Relaxed structures from a DFT study of the I2 stacking fault on (0001) in a random wurtzite Al0.667Sc0.333N alloy

They can include metastable forms and reference structures, such as a clean host or a free molecule. Learned potentials proposed many of the starting structures, and made any amorphous part.

The alloy (Al48N72Sc24), relaxed in r2SCAN:
144
Lattice="9.7976 -5.6566 0 0 11.3133 0 0 1.8856 15.2357" pbc="T T T"
Sc 3.402 -1.941 0.098
Sc 9.643 3.739 0.105
Sc 1.628 6.481 0.119
Al 9.771 -1.91 0.194
Al 8.156 0.906 0.176
Sc 1.636 1.079 0.178
Al 3.267 3.734 0.182
Al 6.511 3.824 0.173
Al 8.074 6.635 0.235
Al 6.591 -1.866 0.262
Al 4.962 0.981 0.259
Al 4.931 6.604 0.259
N 6.675 3.882 2.043
N 8.307 0.963 2.071
N 0.09 3.722 2.075
N 3.129 3.702 2.09
N 6.485 -1.92 2.164
N 4.791 0.861 2.206
N 1.573 1.045 2.244
N 9.668 3.693 2.181
N 1.639 6.578 2.194
N 8.167 6.618 2.15
N 4.903 6.742 2.19
N 3.369 9.315 2.157
Sc 4.897 4.713 2.586
Al 9.761 -3.723 2.712
Al 4.883 -1.054 2.747
Al 3.202 1.889 2.7
Sc 6.606 1.938 2.676
Al 1.594 4.696 2.711
Al 8.19 4.765 2.749
Al 0.027 7.535 2.747
Al 3.23 7.527 2.735
Al 6.564 7.565 2.733
Sc 1.628 10.317 2.651
Sc 8.218 -0.953 2.779
N 9.68 -3.636 4.596
N 3.226 1.891 4.558
N 5.025 4.643 4.621
N 1.475 4.795 4.598
N 3.081 7.525 4.614
N 4.87 -1.18 4.685
N 9.783 1.906 4.66
N 8.227 4.775 4.666
N 6.682 7.586 4.665
N 1.602 10.219 4.727
N 6.682 2.005 4.797
N 8.159 -0.871 4.912
Sc 4.9 0.899 5.133
Sc 4.868 6.625 5.146
Sc 1.565 0.916 5.22
Sc 3.236 3.806 5.238
Al 1.541 6.603 5.237
Al 8.238 6.639 5.239
Al 6.558 -1.928 5.252
Al 8.237 1.039 5.304
Al 9.777 3.742 5.267
Al 0.012 3.787 5.275
Al 6.62 3.88 5.264
Al 3.172 9.303 5.255
N 6.551 -1.955 7.127
N 4.738 0.98 7.187
N 8.29 1.122 7.173
N 0.221 3.67 7.156
N 9.771 3.774 7.202
N 6.525 4.049 7.158
N 1.583 6.544 7.173
N 4.684 6.526 7.204
N 8.402 6.571 7.155
N 3.094 9.266 7.16
N 1.697 0.878 7.33
N 3.272 3.763 7.322
Sc 8.267 -0.894 7.612
Sc 4.84 -1.029 7.727
Sc 6.483 1.999 7.672
Sc 6.517 7.395 7.709
Al 0.145 1.872 7.8
Al 1.675 4.713 7.829
Al 4.843 4.747 7.826
Al 8.194 4.765 7.75
Al 3.153 7.467 7.796
Al 0.072 7.585 7.786
Al 1.603 10.297 7.771
Al 3.23 1.914 7.865
N 8.241 -0.768 9.74
N 0.176 1.978 9.726
N 8.004 4.777 9.675
N 0.128 7.533 9.692
N 3.237 7.502 9.739
N 1.653 10.21 9.709
N 5.071 -1.09 9.847
N 6.357 1.836 9.789
N 3.281 2.012 9.793
N 4.854 4.731 9.753
N 1.651 4.771 9.764
N 6.392 7.419 9.783
Sc 8.139 -2.81 10.243
Al 6.601 0.004 10.338
Sc 8.124 2.794 10.34
Sc 9.769 5.64 10.337
Al 0.056 5.744 10.317
Sc 3.334 -0.045 10.352
Al 1.716 2.934 10.358
Al 4.866 2.911 10.361
Al 6.428 5.627 10.383
Al 3.264 5.671 10.359
Al 1.664 8.421 10.36
Al 4.855 8.366 10.36
N 0.016 5.862 12.234
N 8.142 -2.971 12.279
N 6.74 0.046 12.253
N 1.791 2.951 12.314
N 4.945 3.04 12.273
N 6.463 5.649 12.343
N 3.263 5.689 12.296
N 4.76 8.334 12.267
N 1.603 8.466 12.339
N 8.106 2.847 12.436
N 3.331 -0.153 12.462
N 9.638 5.568 12.46
Sc 9.766 -1.803 12.833
Sc 6.468 -1.917 12.896
Sc 1.624 0.946 12.907
Sc 5.035 1.045 12.863
Al 8.223 0.996 12.943
Al 9.74 3.703 12.922
Al 3.362 3.872 12.904
Al 1.645 6.581 12.87
Al 4.845 6.569 12.942
Al 8.043 6.574 12.912
Al 3.26 9.293 12.901
Al 6.528 3.836 12.975
N 9.691 3.641 14.778
N 3.469 3.836 14.814
N 1.626 6.349 14.763
N 7.956 6.737 14.787
N 3.392 9.263 14.775
N 9.601 -1.828 14.881
N 8.186 0.93 14.887
N 5.123 1.07 14.911
N 6.557 3.817 14.936
N 4.871 6.609 14.927
N 6.488 -1.839 14.984
N 1.631 0.962 14.959

The alloy (Al48N72Sc24), relaxed in r2SCAN:
144
Lattice="9.7976 -5.6566 0 0 11.3133 0 1.6329 -0.9428 15.2432" pbc="T T T"
Sc 3.407 -1.952 0.094
Sc 9.644 3.739 0.094
Sc 1.63 6.48 0.128
Al 9.768 -1.911 0.194
Al 8.159 0.907 0.171
Al 4.963 0.98 0.247
Sc 1.633 1.077 0.172
Al 3.265 3.736 0.18
Al 6.513 3.83 0.169
Al 8.072 6.637 0.236
Al 6.589 -1.869 0.255
Al 4.934 6.601 0.253
N 6.676 3.888 2.037
N 8.166 -4.695 2.149
N 9.885 -1.933 2.075
N 8.312 0.959 2.065
N 3.129 3.707 2.091
N 6.478 -1.924 2.155
N 4.791 0.859 2.191
N 1.571 1.045 2.242
N 9.67 3.69 2.173
N 1.641 6.58 2.203
N 4.904 6.741 2.181
N 3.369 9.306 2.154
Sc 4.9 4.718 2.588
Sc 1.631 10.313 2.642
Al 6.561 -3.75 2.732
Al 9.758 -3.721 2.709
Al 4.879 -1.052 2.739
Al 3.207 1.889 2.686
Sc 6.608 1.938 2.654
Al 9.824 1.877 2.749
Al 1.591 4.698 2.715
Al 8.195 4.762 2.743
Al 3.236 7.521 2.746
Sc 8.207 -0.957 2.772
N 3.237 1.893 4.543
N 9.675 -3.631 4.594
N 5.031 4.65 4.623
N 1.467 4.799 4.605
N 3.092 7.515 4.632
N 6.682 -3.731 4.661
N 4.859 -1.17 4.671
N 9.778 1.903 4.665
N 8.236 4.768 4.658
N 1.61 10.217 4.722
N 6.692 2.004 4.764
N 8.131 -0.887 4.901
Sc 4.914 0.912 5.126
Al 8.239 -4.687 5.229
Sc 1.567 0.926 5.191
Sc 3.24 3.803 5.222
Al 6.627 3.87 5.249
Al 1.534 6.608 5.246
Sc 4.886 6.621 5.18
Al 6.526 -1.934 5.25
Al 9.79 -1.859 5.269
Al 8.226 1.018 5.294
Al 9.789 3.743 5.264
Al 3.18 9.303 5.253
N 8.414 -4.773 7.144
N 6.471 -1.967 7.128
N 9.987 -1.956 7.148
N 6.536 4.037 7.138
N 4.759 1.029 7.179
N 8.271 1.068 7.161
N 9.803 3.783 7.206
N 1.565 6.563 7.195
N 3.1 9.268 7.165
N 1.682 0.928 7.295
N 3.282 3.764 7.301
N 4.737 6.527 7.251
Sc 8.19 -0.95 7.634
Sc 6.515 2.013 7.711
Al 8.202 4.717 7.748
Sc 6.595 7.399 7.749
Al 9.916 -3.747 7.776
Sc 4.794 -0.958 7.755
Al 9.803 1.938 7.779
Al 1.683 4.71 7.797
Al 4.86 4.727 7.826
Al 3.168 7.45 7.781
Al 1.645 10.357 7.75
Al 3.231 1.919 7.863
N 9.868 -3.583 9.69
N 1.814 -0.87 9.693
N 9.635 1.96 9.694
N 8.039 4.605 9.67
N 1.735 4.705 9.705
N 3.257 7.388 9.72
N 7.99 -0.997 9.771
N 3.275 1.935 9.8
N 6.472 1.918 9.826
N 4.891 4.679 9.759
N 4.91 -0.849 9.875
N 6.735 7.386 9.855
Sc 9.78 -5.637 10.196
Al 8.245 -2.818 10.339
Sc 9.741 -0.022 10.349
Al 1.677 2.915 10.326
Al 3.335 0.094 10.379
Al 6.504 0.082 10.379
Al 4.886 2.845 10.393
Al 8.063 2.829 10.37
Al 6.516 5.528 10.353
Al 3.288 5.589 10.359
Sc 4.975 8.402 10.368
Sc 1.597 8.476 10.36
N 8.383 -2.779 12.247
N 1.639 3.028 12.24
N 9.771 5.514 12.238
N 3.414 0.12 12.34
N 6.586 0.211 12.297
N 8.102 2.838 12.337
N 4.887 2.863 12.324
N 6.412 5.496 12.26
N 3.237 5.631 12.337
N 9.74 0.025 12.445
N 4.974 8.311 12.472
N 1.481 8.402 12.485
Sc 1.593 1.021 12.839
Sc 6.67 -1.787 12.861
Al 9.855 -1.827 12.95
Al 4.995 1.043 12.916
Al 3.269 3.75 12.883
Al 6.48 3.737 12.948
Al 9.68 3.755 12.912
Al 4.9 6.446 12.903
Al 1.581 6.532 12.929
Sc 8.108 6.569 12.889
Sc 3.272 9.423 12.915
Al 8.165 1.019 12.979
N 11.33 0.81 14.784
N 5.1 1.009 14.825
N 3.253 3.522 14.775
N 9.59 3.917 14.785
N 5.026 6.422 14.775
N 11.229 -4.656 14.885
N 9.817 -1.898 14.891
N 6.756 -1.761 14.909
N 8.194 0.995 14.941
N 6.505 3.778 14.93
N 8.122 -4.669 14.98
N 3.271 -1.872 14.968

The alloy (Al48N72Sc24), relaxed in r2SCAN:
144
Lattice="9.7976 -5.6566 0 0 11.3133 0 -1.6329 -0.9428 15.2346" pbc="T T T"
Sc 3.408 -1.942 0.102
Sc 9.648 3.736 0.098
Sc 1.635 6.487 0.12
Al 8.077 -4.683 0.242
Al 9.773 -1.913 0.187
Al 8.152 0.907 0.174
Sc 1.638 1.076 0.172
Al 3.269 3.74 0.186
Al 6.509 3.826 0.176
Al 6.588 -1.868 0.268
Al 4.963 0.985 0.26
Al 4.933 6.605 0.269
N 6.675 3.882 2.047
N 8.304 0.966 2.071
N 0.092 3.722 2.066
N 3.135 3.708 2.097
N 8.165 -4.697 2.155
N 3.366 -2.004 2.158
N 6.477 -1.917 2.168
N 4.794 0.865 2.207
N 1.573 1.044 2.235
N 1.642 6.58 2.197
N 4.905 6.74 2.2
N -0.129 9.346 2.177
Sc 1.627 -0.998 2.647
Sc 4.904 4.713 2.605
Al 6.563 -3.742 2.738
Al 4.874 -1.05 2.749
Al -0.037 1.936 2.702
Al 3.201 1.89 2.692
Sc 6.61 1.942 2.689
Al 1.592 4.698 2.709
Al 0.029 7.532 2.75
Al 3.233 7.524 2.748
Sc 8.218 -0.953 2.768
Al 8.194 4.76 2.75
N 3.218 1.892 4.546
N -0.124 2.024 4.579
N 5.042 4.641 4.646
N 1.465 4.794 4.597
N 3.089 7.515 4.631
N 6.681 -3.707 4.673
N 4.843 -1.169 4.682
N 1.599 -1.096 4.719
N 8.24 4.772 4.668
N -0.011 7.553 4.667
N 6.69 2.014 4.819
N 8.151 -0.872 4.892
Sc 4.894 0.913 5.126
Al 8.237 -4.672 5.225
Al 6.536 -1.895 5.243
Sc 1.552 0.923 5.204
Sc 3.23 3.803 5.22
Al 1.546 6.595 5.247
Sc 4.89 6.624 5.161
Al 3.154 -2.015 5.261
Al 8.238 1.023 5.311
Al -0.002 3.784 5.268
Al 6.644 3.889 5.291
Al -0.006 9.386 5.271
N 8.394 -4.74 7.127
N 6.493 -1.87 7.114
N 0.2 3.655 7.147
N 3.049 -2.064 7.178
N 4.72 1.02 7.17
N 8.292 1.086 7.182
N 6.576 4.062 7.206
N 1.61 6.528 7.194
N 4.764 6.52 7.226
N 0.011 9.401 7.206
N 1.656 0.909 7.302
N 3.253 3.753 7.291
Sc 8.26 -0.929 7.646
Sc 6.577 -3.814 7.689
Sc 4.74 -0.983 7.717
Sc 6.489 2.008 7.657
Al 1.588 -0.956 7.792
Al 0.095 1.87 7.823
Al 1.658 4.682 7.82
Al 4.833 4.711 7.8
Al 8.29 4.775 7.759
Al 3.213 7.433 7.787
Al 0.069 7.541 7.788
Al 3.196 1.909 7.851
N 1.645 -0.823 9.737
N 4.754 4.601 9.713
N 1.613 4.689 9.747
N 8.36 4.798 9.69
N 0.048 7.407 9.714
N 3.428 7.391 9.736
N 6.611 -3.626 9.773
N 4.695 -1.029 9.821
N 8.275 -0.948 9.76
N 0.019 1.944 9.763
N 3.201 1.91 9.771
N 6.358 1.958 9.767
Sc 6.513 5.629 10.229
Al 4.954 -2.859 10.338
Al 8.221 -2.749 10.341
Al 0.092 0.099 10.334
Sc 8.147 2.81 10.346
Al 3.234 5.553 10.33
Sc 1.733 8.45 10.326
Sc 6.463 -0.039 10.365
Al 3.214 0.082 10.356
Al 4.773 2.823 10.385
Al 1.622 2.855 10.368
Al 0.034 5.606 10.366
N 3.144 5.52 12.242
N 5.102 -2.811 12.251
N 8.181 -2.639 12.258
N 0.167 0.112 12.297
N 3.304 0.213 12.269
N 4.816 2.835 12.348
N 1.624 2.871 12.303
N 6.515 5.49 12.262
N -0.022 5.644 12.346
N 1.721 8.335 12.439
N 6.462 0.008 12.457
N 8.015 2.735 12.475
Sc 8.136 -4.651 12.824
Sc 3.413 -1.782 12.862
Al 6.585 -1.847 12.949
Al 8.106 0.867 12.926
Al 1.727 1.048 12.902
Al 6.412 3.732 12.914
Al 0.009 3.757 12.879
Al 3.208 3.753 12.941
Al 1.64 6.472 12.892
Sc 4.852 6.549 12.909
Sc 0.007 9.421 12.899
Al 4.886 1.015 12.974
N 8.06 0.807 14.782
N 1.835 1.013 14.814
N -0.005 3.528 14.77
N 6.324 3.907 14.789
N 1.77 6.438 14.767
N 7.969 -4.662 14.873
N 6.548 -1.904 14.891
N 3.492 -1.755 14.911
N 4.92 0.994 14.934
N 3.237 3.788 14.926
N 4.859 6.643 14.995
N 0.007 9.443 14.952

The alloy (Al48N72Sc24), relaxed in r2SCAN:
144
Lattice="9.7976 -5.6566 0 0 11.3133 0 1.6329 0.9428 15.2577" pbc="T T T"
Sc 1.631 6.497 0.136
Al 9.771 -1.917 0.179
Al 8.158 0.901 0.18
Sc 1.623 1.031 0.209
Al 4.95 0.981 0.25
Al 3.257 3.728 0.172
Sc 9.647 3.711 0.171
Al 6.532 3.837 0.169
Al 8.089 6.636 0.244
Sc 3.377 9.375 0.169
Al 6.574 -1.854 0.269
Al 4.929 6.62 0.251
N 6.695 3.891 2.041
N 9.885 -1.94 2.068
N 8.32 0.963 2.072
N 3.125 3.7 2.078
N 6.475 -1.905 2.176
N 4.791 0.871 2.208
N 9.678 3.686 2.235
N 1.641 6.586 2.216
N 8.169 6.62 2.16
N 4.896 6.749 2.193
N 3.355 9.32 2.204
N 1.569 1.027 2.28
Sc 4.899 4.712 2.565
Al 9.753 -3.722 2.725
Al 3.202 1.897 2.7
Sc 6.619 1.942 2.669
Al 1.595 4.688 2.708
Al 6.562 7.572 2.73
Sc 1.626 10.309 2.731
Al 4.876 -1.037 2.764
Sc 8.22 -0.952 2.783
Al 9.824 1.867 2.79
Al 8.195 4.774 2.773
Al 3.233 7.527 2.768
N 9.665 -3.633 4.61
N 3.23 1.915 4.554
N 5.033 4.633 4.602
N 1.479 4.787 4.594
N 3.092 7.529 4.647
N 4.851 -1.155 4.698
N 9.783 1.893 4.706
N 8.239 4.784 4.69
N 6.679 7.598 4.664
N 6.718 2.003 4.794
N 1.61 10.215 4.798
N 8.156 -0.874 4.913
Sc 4.913 0.935 5.122
Sc 4.888 6.612 5.145
Al 6.537 -1.911 5.241
Sc 1.567 0.943 5.209
Al 1.552 6.588 5.245
Al 9.806 -1.865 5.279
Al 9.779 3.735 5.305
Sc 3.247 3.815 5.255
Al 6.628 3.876 5.257
Al 8.224 6.648 5.269
Al 3.185 9.301 5.313
Al 8.238 1.013 5.357
N 6.49 -1.913 7.098
N 6.536 4.05 7.134
N 10.015 -1.99 7.152
N 4.752 1.066 7.158
N 9.785 3.76 7.242
N 1.606 6.513 7.161
N 4.718 6.512 7.196
N 8.363 6.577 7.206
N 1.68 0.931 7.292
N 8.299 1.061 7.262
N 3.288 3.772 7.347
N 3.1 9.266 7.252
Sc 8.237 -0.988 7.645
Sc 4.825 -0.915 7.718
Sc 6.508 2.039 7.694
Sc 6.486 7.471 7.722
Al 9.915 -3.774 7.811
Al 9.909 1.888 7.782
Al 1.677 4.688 7.835
Al 4.878 4.741 7.831
Al 8.191 4.743 7.757
Al 3.171 7.409 7.791
Al 1.599 10.372 7.757
Al 3.224 1.921 7.859
N 8.031 4.655 9.643
N 9.915 -3.676 9.707
N 8.151 -1.109 9.749
N 10.006 1.802 9.662
N 1.653 4.671 9.749
N 4.914 4.708 9.745
N 3.255 7.313 9.693
N 1.653 10.505 9.652
N 4.991 -0.802 9.799
N 3.258 1.917 9.77
N 6.427 2 9.781
N 6.339 7.609 9.783
Sc 8.205 0.945 10.23
Sc 3.285 9.34 10.232
Al 6.483 -1.875 10.33
Al 9.821 -1.864 10.299
Al 1.637 0.988 10.265
Al 4.879 1.046 10.329
Al 3.31 3.777 10.295
Sc 9.804 3.773 10.282
Al 1.688 6.489 10.345
Al 4.859 6.53 10.347
Sc 8.135 6.626 10.262
Al 6.49 3.802 10.368
N 6.376 -1.919 12.247
N 9.75 -1.708 12.212
N 1.47 0.876 12.188
N 3.415 3.823 12.22
N 4.876 1.116 12.255
N 8.343 1.097 12.339
N 6.593 3.801 12.324
N 1.676 6.537 12.283
N 4.905 6.524 12.293
N 8.099 6.476 12.34
N 3.24 9.209 12.335
N 9.816 3.779 12.407
Sc 3.228 -0.051 12.825
Sc 1.616 2.875 12.805
Sc 8.119 -2.821 12.919
Sc 6.588 0.094 12.855
Al 9.844 0.062 12.913
Al 4.976 2.907 12.878
Al 3.301 5.604 12.857
Al 6.506 5.628 12.943
Al 9.727 5.646 12.89
Al 1.601 8.382 12.874
Al 4.89 8.366 12.858
Al 8.21 2.891 12.969
N 11.313 2.686 14.757
N 5.066 2.878 14.817
N 3.256 5.435 14.775
N 9.643 5.795 14.795
N 5.03 8.348 14.763
N 11.256 -2.787 14.884
N 3.243 -0.018 14.926
N 9.807 -0.014 14.886
N 6.711 0.112 14.937
N 8.134 -2.774 15.023
N 8.187 2.876 14.955
N 6.508 5.668 14.951

The alloy (Al48N72Sc24), relaxed in r2SCAN:
144
Lattice="9.7976 -5.6566 0 0 11.3133 0 -1.6329 0.9428 15.2489" pbc="T T T"
Sc 1.597 6.507 0.136
Sc 3.39 -1.946 0.172
Al 9.766 -1.908 0.197
Al 8.15 0.924 0.183
Sc 1.626 1.045 0.22
Al 4.957 0.976 0.239
Al 3.263 3.726 0.174
Sc 9.643 3.749 0.178
Al 6.526 3.831 0.161
Al 4.916 6.61 0.249
Al 8.077 6.632 0.246
Al 6.57 -1.861 0.267
N 6.695 3.889 2.035
N 8.317 0.975 2.074
N 0.085 3.718 2.082
N 3.131 3.699 2.081
N 8.163 -4.698 2.163
N 6.469 -1.914 2.175
N 4.798 0.868 2.203
N 1.634 6.59 2.216
N 4.891 6.744 2.192
N 3.358 9.319 2.208
N -0.122 9.352 2.242
N 1.569 1.03 2.288
Sc 4.901 4.711 2.571
Al 6.555 -3.747 2.734
Al -0.049 1.932 2.729
Al 3.209 1.895 2.698
Sc 6.617 1.946 2.677
Al 1.596 4.691 2.708
Sc 1.629 10.311 2.733
Al 4.877 -1.04 2.769
Sc 8.212 -0.949 2.769
Al 8.191 4.774 2.784
Al 0.023 7.532 2.793
Al 3.23 7.525 2.769
N 3.235 1.911 4.55
N -0.135 2.017 4.615
N 5.035 4.636 4.606
N 1.482 4.788 4.592
N 6.674 -3.719 4.669
N 4.851 -1.156 4.705
N 8.238 4.786 4.703
N 3.091 7.532 4.652
N -0.015 7.551 4.709
N 6.721 2.006 4.798
N 1.605 10.213 4.805
N 8.157 -0.882 4.894
Sc 4.917 0.934 5.119
Al 6.541 -1.912 5.24
Sc 1.571 0.943 5.208
Sc 3.246 3.811 5.248
Al 1.551 6.587 5.244
Sc 4.884 6.612 5.157
Al 8.22 -4.663 5.281
Al 8.239 1.001 5.348
Al 0.01 3.79 5.271
Al 6.627 3.878 5.263
Al 3.18 9.304 5.321
Al -0.02 9.389 5.318
N 6.498 -1.911 7.099
N 4.766 1.07 7.15
N 0.23 3.66 7.143
N 6.531 4.055 7.138
N 8.356 -4.725 7.227
N 8.299 1.031 7.242
N 1.603 6.51 7.159
N 4.707 6.517 7.212
N 1.697 0.936 7.29
N 3.29 3.767 7.332
N 3.093 9.28 7.268
N -0.022 9.409 7.268
Sc 8.257 -1.01 7.659
Sc 4.834 -0.906 7.709
Sc 6.528 2.035 7.678
Sc 6.466 7.485 7.738
Al 0.134 1.879 7.811
Al 1.688 4.682 7.831
Al 4.866 4.735 7.832
Al 8.18 4.751 7.763
Al 3.155 7.419 7.797
Al 0.095 7.512 7.782
Al 1.589 10.389 7.768
Al 3.249 1.925 7.864
N 8.014 4.678 9.65
N 1.615 -0.775 9.671
N 0.148 1.955 9.702
N 1.679 4.662 9.743
N 4.89 4.705 9.744
N 3.213 7.341 9.695
N 0.163 7.395 9.661
N 8.21 -1.176 9.767
N 5.003 -0.776 9.786
N 3.319 1.923 9.78
N 6.469 2.01 9.754
N 6.291 7.647 9.808
Sc 8.118 -4.653 10.217
Sc -0.019 9.378 10.219
Sc 3.258 9.392 10.201
Al 6.493 -1.827 10.336
Sc 8.171 0.869 10.266
Al 1.691 1.035 10.288
Al 4.953 1.058 10.346
Al 0.104 3.739 10.327
Al 3.304 3.772 10.34
Al 6.472 3.806 10.347
Al 1.671 6.475 10.343
Al 4.807 6.531 10.327
N 6.454 -1.689 12.249
N 1.651 1.094 12.219
N 0.167 3.806 12.246
N 4.818 6.447 12.244
N 5.083 1.107 12.28
N 3.334 3.78 12.298
N 6.544 3.794 12.292
N 1.647 6.509 12.286
N 8.017 6.555 12.289
N -0.026 9.231 12.334
N 3.105 9.364 12.28
N 8.218 0.892 12.379
Sc 8.139 -2.746 12.838
Sc 3.358 0.073 12.829
Al 6.566 0.08 12.932
Al 8.12 2.76 12.864
Al 1.733 2.885 12.869
Al 4.954 2.894 12.921
Al 0.046 5.598 12.877
Al 3.247 5.606 12.915
Al 6.439 5.642 12.856
Al 1.606 8.35 12.861
Sc 4.853 8.448 12.902
Sc -0.009 11.277 12.852
N 8.019 2.742 14.748
N 1.807 2.872 14.808
N -0.007 5.432 14.792
N 6.351 5.794 14.762
N 1.737 8.331 14.768
N 7.981 -2.777 14.906
N 6.533 0.002 14.901
N 3.453 0.111 14.915
N 4.923 2.877 14.915
N 3.243 5.664 14.925
N -0.001 11.306 14.948
N 4.857 -2.784 15.009

The alloy (Al48N72Sc24), relaxed in r2SCAN:
144
Lattice="9.7976 -5.6566 0 0 11.3133 0 0 -1.8856 15.2496" pbc="T T T"
Sc 1.624 6.503 0.142
Al 8.078 -4.677 0.245
Sc 3.382 -1.936 0.17
Al 9.778 -1.91 0.191
Al 8.167 0.918 0.186
Sc 1.627 1.02 0.217
Al 4.957 0.975 0.249
Al 3.26 3.732 0.173
Sc 9.625 3.724 0.175
Al 6.519 3.84 0.167
Al 4.917 6.624 0.244
Al 6.582 -1.856 0.266
N 6.689 3.898 2.041
N 8.326 0.976 2.075
N 0.092 3.72 2.077
N 3.129 3.705 2.081
N 8.161 -4.696 2.162
N 3.354 -1.992 2.207
N 6.476 -1.911 2.173
N 4.797 0.866 2.208
N 9.668 3.693 2.242
N 1.639 6.593 2.222
N 4.889 6.753 2.185
N 1.57 1.023 2.285
Sc 4.897 4.722 2.574
Al 6.556 -3.744 2.733
Al 9.751 -3.725 2.721
Sc 1.621 -1.009 2.737
Al 3.206 1.896 2.693
Sc 6.62 1.949 2.666
Al 1.598 4.694 2.712
Al 4.879 -1.042 2.763
Sc 8.219 -0.948 2.77
Al 8.189 4.778 2.786
Al 0.027 7.533 2.799
Al 3.233 7.53 2.775
N 3.234 1.912 4.545
N 9.662 -3.639 4.607
N 5.031 4.645 4.61
N 1.481 4.79 4.596
N 6.672 -3.721 4.666
N 4.853 -1.161 4.696
N 9.783 1.898 4.716
N 8.236 4.788 4.708
N 3.091 7.532 4.658
N 1.601 -1.103 4.811
N 6.719 2.01 4.789
N 8.16 -0.88 4.894
Sc 4.917 0.93 5.105
Al 6.543 -1.914 5.234
Sc 1.57 0.943 5.202
Sc 3.245 3.81 5.247
Sc 4.883 6.616 5.171
Al 8.22 -4.657 5.281
Al 3.185 -2.006 5.319
Al 8.236 1.005 5.344
Al 9.771 3.736 5.329
Al 0.012 3.785 5.268
Al 6.622 3.879 5.263
Al 1.55 6.588 5.251
N 6.506 -1.916 7.09
N 4.768 1.054 7.135
N 0.232 3.648 7.137
N 6.519 4.056 7.141
N 8.357 -4.715 7.228
N 8.292 1.036 7.238
N 1.595 6.509 7.169
N 4.698 6.525 7.231
N 3.104 -2.029 7.261
N 1.702 0.927 7.28
N 3.288 3.76 7.331
N 9.765 3.759 7.289
Sc 8.266 -1.008 7.645
Sc 6.465 -3.825 7.748
Sc 4.855 -0.914 7.717
Sc 6.516 2.028 7.676
Al 1.601 -0.929 7.761
Al 0.149 1.87 7.819
Al 1.681 4.669 7.83
Al 4.853 4.739 7.835
Al 8.156 4.771 7.768
Al 3.142 7.434 7.804
Al 0.084 7.512 7.789
Al 3.255 1.911 7.853
N 8.249 -1.166 9.74
N 1.638 -0.796 9.659
N 0.191 1.931 9.715
N 1.663 4.635 9.739
N 4.857 4.714 9.75
N 7.96 4.722 9.66
N 0.142 7.405 9.671
N 3.178 7.373 9.706
N 6.286 -3.652 9.818
N 5.076 -0.803 9.799
N 3.336 1.895 9.759
N 6.439 1.984 9.751
Sc 8.13 -4.594 10.232
Sc 3.303 -1.878 10.22
Sc 9.74 3.761 10.162
Sc 8.155 0.876 10.269
Al 1.741 0.992 10.301
Al 0.091 3.712 10.346
Al 3.284 3.736 10.32
Al 6.431 3.782 10.325
Al 1.647 6.45 10.321
Al 4.778 6.559 10.309
Al 6.582 -1.831 10.365
Al 4.937 1.012 10.379
N 1.798 0.983 12.229
N 6.457 3.656 12.245
N 4.718 6.546 12.22
N 8.104 -4.52 12.301
N 3.259 -1.749 12.311
N 6.72 -1.721 12.295
N 4.966 0.968 12.335
N 0.063 3.718 12.286
N 3.283 3.701 12.269
N 9.63 3.717 12.257
N 1.605 6.38 12.251
N 8.185 0.952 12.391
Sc 9.785 -5.598 12.844
Sc 4.991 -2.764 12.84
Al 1.685 2.778 12.849
Al 3.237 5.536 12.834
Sc 1.589 8.414 12.837
Al 8.222 -2.734 12.926
Al 9.774 -0.089 12.853
Al 3.358 0.068 12.89
Al 4.879 2.804 12.915
Al 8.064 2.819 12.867
Sc 6.466 5.646 12.899
Al 6.582 0.062 12.959
N 9.687 -0.121 14.74
N 3.38 5.526 14.743
N 3.437 0.049 14.828
N 1.627 2.611 14.769
N 7.978 2.973 14.772
N 9.628 -5.614 14.915
N 8.183 -2.821 14.895
N 5.092 -2.72 14.922
N 6.559 0.047 14.945
N 4.872 2.849 14.926
N 1.603 8.449 14.937
N 6.491 -5.604 15.006
